Relaxed point defects in Nd2MgTiO6 (P21/c)

Each is one defect in a periodic cell, named by the atoms that it adds and removes. Nearby atoms may have rearranged, and its site needn't be the most stable one. Unless it was free, the lattice is the bulk crystal's, which may come from another functional.

One interstitial Cu atom (CuMg8Nd16O48Ti8, net moment 1 μB), relaxed in r2SCAN with the lattice free:
81
Lattice="-10.9377 -0.0397 0.0046 5.4478 -5.6498 7.8156 -10.9384 -0.0488 15.6336" pbc="T T T"
Nd -8.14 -0.351 1.962
Nd -2.715 -0.386 1.966
O -10.466 -0.108 1.968
O -1.133 -1.717 3.548
O -6.545 -1.639 3.494
Mg -8.183 -2.857 3.928
Ti -10.951 -0.154 3.94
O -3.926 -1.138 4.244
O -9.303 -1.212 4.275
O -6.049 -0.17 5.748
O -2.229 -3.038 5.924
Nd -5.388 -2.553 5.856
Nd 0.067 -2.533 5.854
O -11.401 -0.226 5.877
O -7.694 -3.023 5.961
O -3.842 -1.217 7.236
O -4.284 -4.022 7.426
O 1.17 -3.928 7.489
O -9.247 -1.241 7.484
Mg -0.011 -5.651 7.82
Ti -8.188 -2.857 7.829
Ti -2.735 -2.891 7.809
O -7.153 -4.543 8.233
O -1.659 -4.448 8.209
O -6.576 -1.754 8.227
O -12.143 -1.747 8.228
Cu -4.7 -1.464 9.008
O -8.647 -2.713 9.746
O -3.326 -2.692 9.705
O 0.454 -5.515 9.81
Nd -10.977 -3.173 9.775
Nd -8.108 -0.336 9.775
Nd -13.397 -0.267 9.851
Nd -5.739 -3.518 9.975
O -1.604 -4.528 11.313
O -12.011 -1.656 11.345
O -7.202 -4.658 11.43
O -6.529 -1.649 11.377
Ti -0.045 -5.66 11.706
Mg -2.774 -2.838 11.693
Mg -8.241 -2.855 11.753
O -9.921 -4.057 12.091
O -4.417 -4.06 12.098
O -14.806 -1.16 12.094
O -9.359 -1.155 12.087
Nd -8.236 -5.383 13.613
Nd -2.912 -5.368 13.634
Nd -10.922 -2.545 13.642
O -16.836 -0.176 13.633
O -11.426 -0.186 13.618
O -13.227 -3.036 13.717
O -7.686 -3.004 13.717
Nd -5.382 -2.534 13.67
O -9.775 -3.956 15.187
O -9.282 -1.262 15.218
O -4.322 -3.977 15.268
O -14.762 -1.267 15.276
Mg -11.02 -5.474 15.413
Mg -5.474 -5.693 15.638
Ti -13.68 -2.901 15.615
Ti -8.206 -2.853 15.598
Mg -10.93 -0.076 15.606
O -12.116 -1.789 15.94
O -12.618 -4.502 16.01
O -7.11 -4.466 16.011
O -17.582 -1.751 15.962
Nd -16.48 -3.169 17.548
O -14.173 -2.777 17.528
O -8.656 -2.742 17.512
O -5.019 -5.535 17.649
O -10.375 -5.413 17.639
Nd -10.98 -3.096 17.588
O -12.501 -4.621 19.177
O -6.991 -4.511 19.227
Ti -10.921 -5.698 19.547
Mg -13.67 -2.928 19.546
Ti -5.424 -5.653 19.573
O -15.292 -4.125 19.941
O -9.829 -4.088 19.953
Nd -13.708 -5.45 21.5
Nd -8.299 -5.399 21.524
